Relaxed structures from a DFT study of Co on Cu's site in Cu (Fm-3m)

They can include metastable forms and reference structures, such as a clean host or a free molecule. Learned potentials proposed many of the starting structures, and made any amorphous part.

A periodic cell (CoCu215, net moment 1.9 μB), relaxed in r2SCAN:
216
Lattice="0 10.7276 10.7276 10.7276 0 10.7276 10.7276 10.7276 0" pbc="T T T"
Co 0 0 0
Cu 1.789 1.789 0
Cu 3.576 3.576 0
Cu 5.364 5.364 0
Cu 7.152 7.152 0
Cu 8.938 8.938 0
Cu 1.789 0 1.789
Cu 0 1.789 1.789
Cu 3.577 1.788 1.788
Cu 1.788 3.577 1.788
Cu 5.364 3.576 1.788
Cu 3.576 5.364 1.788
Cu 7.152 5.364 1.788
Cu 5.364 7.152 1.788
Cu 8.939 7.151 1.788
Cu 7.151 8.939 1.788
Cu 10.728 8.938 1.789
Cu 8.938 10.728 1.789
Cu 3.576 0 3.576
Cu 1.788 1.788 3.577
Cu 5.364 1.788 3.576
Cu 0 3.576 3.576
Cu 3.576 3.576 3.576
Cu 7.152 3.576 3.576
Cu 1.788 5.364 3.576
Cu 5.364 5.364 3.576
Cu 8.94 5.364 3.576
Cu 3.576 7.152 3.576
Cu 7.152 7.152 3.576
Cu 10.728 7.152 3.576
Cu 5.364 8.94 3.576
Cu 8.939 8.939 3.577
Cu 12.516 8.939 3.577
Cu 7.152 10.728 3.576
Cu 10.728 10.728 3.574
Cu 8.939 12.516 3.577
Cu 5.364 0 5.364
Cu 3.576 1.788 5.364
Cu 7.152 1.788 5.364
Cu 1.788 3.576 5.364
Cu 5.364 3.576 5.364
Cu 8.94 3.576 5.364
Cu 0 5.364 5.364
Cu 3.576 5.364 5.364
Cu 7.152 5.364 5.364
Cu 10.728 5.364 5.364
Cu 1.788 7.152 5.364
Cu 5.364 7.152 5.364
Cu 8.94 7.152 5.364
Cu 12.516 7.152 5.364
Cu 3.576 8.94 5.364
Cu 7.152 8.94 5.364
Cu 10.728 8.94 5.364
Cu 14.303 8.94 5.364
Cu 5.364 10.728 5.364
Cu 8.94 10.728 5.364
Cu 12.516 10.728 5.364
Cu 7.152 12.516 5.364
Cu 10.728 12.516 5.364
Cu 8.94 14.303 5.364
Cu 7.152 0 7.152
Cu 5.364 1.788 7.152
Cu 8.939 1.788 7.151
Cu 3.576 3.576 7.152
Cu 7.152 3.576 7.152
Cu 10.728 3.576 7.152
Cu 1.788 5.364 7.152
Cu 5.364 5.364 7.152
Cu 8.94 5.364 7.152
Cu 12.516 5.364 7.152
Cu 0 7.152 7.152
Cu 3.576 7.152 7.152
Cu 7.152 7.152 7.152
Cu 10.728 7.152 7.152
Cu 14.303 7.152 7.152
Cu 1.788 8.939 7.151
Cu 5.364 8.94 7.152
Cu 8.94 8.94 7.152
Cu 12.516 8.94 7.152
Cu 16.091 8.94 7.152
Cu 3.576 10.728 7.152
Cu 7.152 10.728 7.152
Cu 10.728 10.728 7.152
Cu 14.303 10.728 7.152
Cu 5.364 12.516 7.152
Cu 8.94 12.516 7.152
Cu 12.516 12.516 7.152
Cu 7.152 14.303 7.152
Cu 10.728 14.303 7.152
Cu 8.94 16.091 7.152
Cu 8.938 0 8.938
Cu 7.151 1.788 8.939
Cu 10.728 1.789 8.938
Cu 5.364 3.576 8.94
Cu 8.939 3.577 8.939
Cu 12.516 3.577 8.939
Cu 3.576 5.364 8.94
Cu 7.152 5.364 8.94
Cu 10.728 5.364 8.94
Cu 14.303 5.364 8.94
Cu 1.788 7.151 8.939
Cu 5.364 7.152 8.94
Cu 8.94 7.152 8.94
Cu 12.516 7.152 8.94
Cu 16.091 7.152 8.94
Cu 0 8.938 8.938
Cu 3.577 8.939 8.939
Cu 7.152 8.94 8.94
Cu 10.728 8.94 8.94
Cu 14.303 8.94 8.94
Cu 17.878 8.939 8.939
Cu 1.789 10.728 8.938
Cu 5.364 10.728 8.94
Cu 8.94 10.728 8.94
Cu 12.516 10.728 8.94
Cu 16.091 10.728 8.94
Cu 3.577 12.516 8.939
Cu 7.152 12.516 8.94
Cu 10.728 12.516 8.94
Cu 14.303 12.516 8.94
Cu 5.364 14.303 8.94
Cu 8.94 14.303 8.94
Cu 12.516 14.303 8.94
Cu 7.152 16.091 8.94
Cu 10.728 16.091 8.94
Cu 8.939 17.878 8.939
Cu 8.938 1.789 10.728
Cu 7.152 3.576 10.728
Cu 10.728 3.574 10.728
Cu 5.364 5.364 10.728
Cu 8.94 5.364 10.728
Cu 12.516 5.364 10.728
Cu 3.576 7.152 10.728
Cu 7.152 7.152 10.728
Cu 10.728 7.152 10.728
Cu 14.303 7.152 10.728
Cu 1.789 8.938 10.728
Cu 5.364 8.94 10.728
Cu 8.94 8.94 10.728
Cu 12.516 8.94 10.728
Cu 16.091 8.94 10.728
Cu 3.574 10.728 10.728
Cu 7.152 10.728 10.728
Cu 10.728 10.728 10.728
Cu 14.303 10.728 10.728
Cu 17.881 10.728 10.728
Cu 5.364 12.516 10.728
Cu 8.94 12.516 10.728
Cu 12.516 12.516 10.728
Cu 16.091 12.516 10.728
Cu 7.152 14.303 10.728
Cu 10.728 14.303 10.728
Cu 14.303 14.303 10.728
Cu 8.94 16.091 10.728
Cu 12.516 16.091 10.728
Cu 10.728 17.881 10.728
Cu 8.939 3.577 12.516
Cu 7.152 5.364 12.516
Cu 10.728 5.364 12.516
Cu 5.364 7.152 12.516
Cu 8.94 7.152 12.516
Cu 12.516 7.152 12.516
Cu 3.577 8.939 12.516
Cu 7.152 8.94 12.516
Cu 10.728 8.94 12.516
Cu 14.303 8.94 12.516
Cu 5.364 10.728 12.516
Cu 8.94 10.728 12.516
Cu 12.516 10.728 12.516
Cu 16.091 10.728 12.516
Cu 7.152 12.516 12.516
Cu 10.728 12.516 12.516
Cu 14.303 12.516 12.516
Cu 17.878 12.516 12.516
Cu 8.94 14.303 12.516
Cu 12.516 14.303 12.516
Cu 16.091 14.303 12.516
Cu 10.728 16.091 12.516
Cu 14.303 16.091 12.516
Cu 12.516 17.878 12.516
Cu 8.94 5.364 14.303
Cu 7.152 7.152 14.303
Cu 10.728 7.152 14.303
Cu 5.364 8.94 14.303
Cu 8.94 8.94 14.303
Cu 12.516 8.94 14.303
Cu 7.152 10.728 14.303
Cu 10.728 10.728 14.303
Cu 14.303 10.728 14.303
Cu 8.94 12.516 14.303
Cu 12.516 12.516 14.303
Cu 16.091 12.516 14.303
Cu 10.728 14.303 14.303
Cu 14.303 14.303 14.303
Cu 17.879 14.303 14.303
Cu 12.516 16.091 14.303
Cu 16.091 16.091 14.303
Cu 14.303 17.879 14.303
Cu 8.94 7.152 16.091
Cu 7.152 8.94 16.091
Cu 10.728 8.94 16.091
Cu 8.94 10.728 16.091
Cu 12.516 10.728 16.091
Cu 10.728 12.516 16.091
Cu 14.303 12.516 16.091
Cu 12.516 14.303 16.091
Cu 16.091 14.303 16.091
Cu 14.303 16.091 16.091
Cu 17.879 16.091 16.091
Cu 16.091 17.879 16.091
Cu 8.939 8.939 17.878
Cu 10.728 10.728 17.881
Cu 12.516 12.516 17.878
Cu 14.303 14.303 17.879
Cu 16.091 16.091 17.879
Cu 17.879 17.879 17.879
